Relaxed structures: Cmcm Sr3Sn2O7(100) on Fd-3m Ge(110)

2 cells of Sr3Sn2O7(100) on 3 of Ge(110), with [001] along [001]; the film is strained by +3.6% and −0.9% in the plane and −0.9% along its normal. The learned potential PET-MAD placed the film on the substrate, for up to three pairs of terminations. DFT then relaxed up to 6 Å on each side of the interface, with the rest of the substrate held and the rest of the film rigid, and the same atoms of each slab alone.

The interface (66 Ge, 6 H, 56 O, 16 Sn and 24 Sr atoms), relaxed in r2SCAN+rVV10:
168
Lattice="0 5.658 0 -12.0024 0 0 0 0 56" pbc="T T F"
H -10.001 5.136 6.948
H -6 5.136 6.948
H -1.999 5.136 6.948
H -11.991 1.942 6.952
H -7.991 1.942 6.952
H -3.99 1.942 6.952
Ge -11.999 2.852 8.194
Ge -7.998 2.852 8.194
Ge -3.997 2.852 8.194
Ge -9.998 4.229 8.194
Ge -5.997 4.229 8.194
Ge -1.997 4.229 8.194
Ge -9.998 0.001 10.166
Ge -5.998 0.001 10.166
Ge -1.997 0.001 10.166
Ge -11.998 1.418 10.165
Ge -7.998 1.418 10.165
Ge -3.997 1.418 10.165
Ge -12.001 2.829 12.168
Ge -8 2.829 12.168
Ge -3.999 2.829 12.168
Ge -9.999 4.246 12.168
Ge -5.999 4.246 12.168
Ge -1.998 4.246 12.168
Ge -10.002 0 14.168
Ge -6.001 0 14.168
Ge -2 0 14.168
Ge -8.002 1.415 14.168
Ge -4.001 1.415 14.168
Ge 0 1.415 14.168
Ge -8.002 2.829 16.169
Ge -4.001 2.829 16.169
Ge 0 2.829 16.169
Ge -10.002 4.244 16.169
Ge -6.001 4.244 16.169
Ge -2 4.244 16.169
Ge -10.002 0 18.169
Ge -6.001 0 18.169
Ge -2 0 18.169
Ge -8.002 1.415 18.169
Ge -4.001 1.415 18.169
Ge 0 1.415 18.169
Ge -8.002 2.829 20.17
Ge -4.001 2.829 20.17
Ge 0 2.829 20.17
Ge -10.002 4.244 20.17
Ge -6.001 4.244 20.17
Ge -2 4.244 20.17
Ge -10.002 0 22.17
Ge -6.001 0 22.17
Ge -2 0 22.17
Ge -8.002 1.415 22.17
Ge -4.001 1.415 22.17
Ge 0 1.415 22.17
Ge -8.021 2.92 24.118
Ge -2.02 4.152 24.119
Ge -11.986 2.831 24.151
Ge -5.984 4.24 24.15
Ge -4.016 2.687 24.275
Ge -10.018 4.384 24.275
Ge -0.2 1.523 26.218
Ge -7.889 1.719 26.221
Ge -1.887 5.35 26.222
Ge -6.201 5.547 26.218
Ge -9.989 0.322 26.314
Ge -3.987 1.09 26.314
Ge -1.23 3.313 27.724
Ge -7.231 3.756 27.721
Ge -3.408 2.138 28.435
Ge -9.41 4.926 28.431
Ge -11.08 3.143 29.079
Ge -5.079 3.919 29.079
O -5.515 3.461 30.88
O -11.509 3.611 30.881
Sr -11.162 0.559 31.041
O -1.596 0.58 30.956
Sr -5.165 0.834 31.049
O -7.603 0.851 30.957
Sr -8.014 3.4 31.017
Sr -2.005 3.635 31.029
O -9.658 2.03 32.594
O -3.539 2.176 32.589
O -9.494 4.848 32.583
O -3.61 4.994 32.582
Sn -8.046 0.685 32.874
Sn -2.043 0.724 32.874
Sn -11.038 3.508 32.934
Sn -5.039 3.563 32.932
O -6.53 2.16 33.246
O -0.564 2.162 33.219
O -6.514 4.962 33.216
O -0.482 4.954 33.243
Sr -11.035 0.717 34.887
O -8.468 0.694 34.874
Sr -5.033 0.719 34.886
O -2.466 0.696 34.873
O -10.567 3.519 34.91
Sr -8.016 3.545 34.897
Sr -2.017 3.547 34.899
O -4.567 3.555 34.909
O -6.525 2.125 36.586
O -0.524 2.125 36.586
O -6.523 4.956 36.591
O -0.522 4.956 36.591
Sn -8.031 0.708 36.892
Sn -2.03 0.708 36.892
Sn -11.019 3.54 36.891
Sn -5.018 3.54 36.891
O -9.525 2.123 37.14
O -3.524 2.123 37.14
O -9.524 4.952 37.149
O -3.522 4.952 37.149
Sr -11.128 0.712 38.674
Sr -5.126 0.712 38.674
Sr -7.922 3.534 38.675
Sr -1.921 3.534 38.675
O -7.671 0.718 38.899
O -1.67 0.718 38.899
O -11.377 3.531 38.899
O -5.376 3.531 38.899
O -10.67 0.713 41.041
O -4.669 0.713 41.041
O -8.38 3.536 41.041
O -2.379 3.536 41.041
Sr -8.13 0.715 41.265
Sr -2.128 0.715 41.265
Sr -10.919 3.535 41.265
Sr -4.918 3.535 41.265
O -6.521 2.128 42.798
O -0.52 2.128 42.798
O -6.527 4.957 42.791
O -0.526 4.957 42.791
Sn -11.033 0.708 43.048
Sn -5.032 0.708 43.048
Sn -8.017 3.541 43.048
Sn -2.016 3.541 43.048
O -9.522 2.122 43.352
O -3.521 2.122 43.352
O -9.528 4.951 43.351
O -3.527 4.951 43.351
O -11.465 0.699 45.046
Sr -8.027 0.711 45.035
O -5.464 0.699 45.046
Sr -2.026 0.711 45.035
Sr -11.022 3.538 45.036
O -7.585 3.547 45.047
Sr -5.021 3.538 45.036
O -1.583 3.547 45.047
O -9.527 2.124 46.72
O -3.525 2.124 46.72
O -9.524 4.955 46.733
O -3.522 4.955 46.733
Sn -11.039 0.707 47.049
Sn -5.038 0.707 47.049
Sn -8.011 3.54 47.048
Sn -2.009 3.54 47.048
O -6.525 2.122 47.297
O -0.524 2.122 47.297
O -6.522 4.95 47.318
O -0.521 4.95 47.318
Sr -8.179 0.721 48.783
Sr -2.178 0.721 48.783
Sr -10.864 3.529 48.786
Sr -4.863 3.529 48.786
O -10.638 0.721 49.025
O -4.637 0.721 49.025
O -8.409 3.519 49.024
O -2.408 3.519 49.024

The strained slab of Cmcm Sr3Sn2O7(100) alone (56 O, 16 Sn and 24 Sr atoms), relaxed in r2SCAN+rVV10:
96
Lattice="0 5.658 0 -12.0024 0 0 0 0 32" pbc="T T F"
O -7.681 0.643 6.937
O -1.68 0.643 6.936
O -11.396 3.464 6.937
O -5.398 3.462 6.937
Sr -11.211 0.853 7.145
Sr -5.21 0.858 7.145
Sr -7.867 3.68 7.143
Sr -1.862 3.677 7.143
O -9.309 2.372 8.71
O -3.309 2.373 8.709
O -9.769 5.201 8.7
O -3.768 5.201 8.699
Sn -8.055 0.737 8.921
Sn -2.055 0.736 8.921
Sn -11.023 3.566 8.922
Sn -5.023 3.568 8.922
O -6.337 1.945 9.214
O -0.336 1.944 9.21
O -6.741 4.774 9.206
O -0.739 4.773 9.205
Sr -11.023 0.66 10.947
O -8.461 0.748 10.927
Sr -5.023 0.66 10.947
O -2.459 0.747 10.927
Sr -8.054 3.488 10.945
Sr -2.054 3.488 10.945
O -10.618 3.592 10.928
O -4.617 3.592 10.928
O -6.54 2.123 12.624
O -0.539 2.123 12.624
O -6.538 4.953 12.63
O -0.537 4.953 12.63
Sn -8.046 0.705 12.93
Sn -2.045 0.705 12.93
Sn -11.034 3.538 12.93
Sn -5.033 3.538 12.93
O -9.54 2.12 13.178
O -3.539 2.12 13.178
O -9.539 4.95 13.188
O -3.538 4.95 13.188
Sr -11.143 0.709 14.713
Sr -5.141 0.709 14.713
Sr -7.937 3.532 14.713
Sr -1.936 3.532 14.713
O -7.686 0.716 14.938
O -1.685 0.716 14.938
O -11.392 3.528 14.937
O -5.391 3.528 14.937
O -10.685 0.71 17.079
O -4.684 0.71 17.079
O -8.395 3.533 17.079
O -2.394 3.533 17.079
Sr -8.145 0.712 17.303
Sr -2.143 0.712 17.303
Sr -10.934 3.533 17.304
Sr -4.933 3.533 17.304
O -6.536 2.125 18.837
O -0.535 2.125 18.837
O -6.543 4.954 18.83
O -0.541 4.954 18.83
Sn -11.048 0.705 19.087
Sn -5.047 0.705 19.087
Sn -8.032 3.538 19.087
Sn -2.031 3.538 19.087
O -9.537 2.119 19.391
O -3.536 2.119 19.391
O -9.543 4.948 19.39
O -3.542 4.948 19.39
O -11.48 0.696 21.085
Sr -8.042 0.709 21.074
O -5.479 0.696 21.085
Sr -2.041 0.709 21.074
Sr -11.037 3.535 21.075
O -7.6 3.544 21.086
Sr -5.036 3.535 21.075
O -1.599 3.544 21.086
O -9.542 2.122 22.758
O -3.54 2.122 22.758
O -9.539 4.952 22.772
O -3.537 4.952 22.772
Sn -11.054 0.704 23.088
Sn -5.053 0.704 23.088
Sn -8.026 3.537 23.087
Sn -2.025 3.537 23.087
O -6.54 2.119 23.335
O -0.539 2.119 23.335
O -6.537 4.948 23.357
O -0.536 4.948 23.357
Sr -8.194 0.718 24.822
Sr -2.193 0.718 24.822
Sr -10.879 3.526 24.825
Sr -4.878 3.526 24.825
O -10.653 0.719 25.064
O -4.652 0.719 25.064
O -8.424 3.516 25.063
O -2.423 3.516 25.063
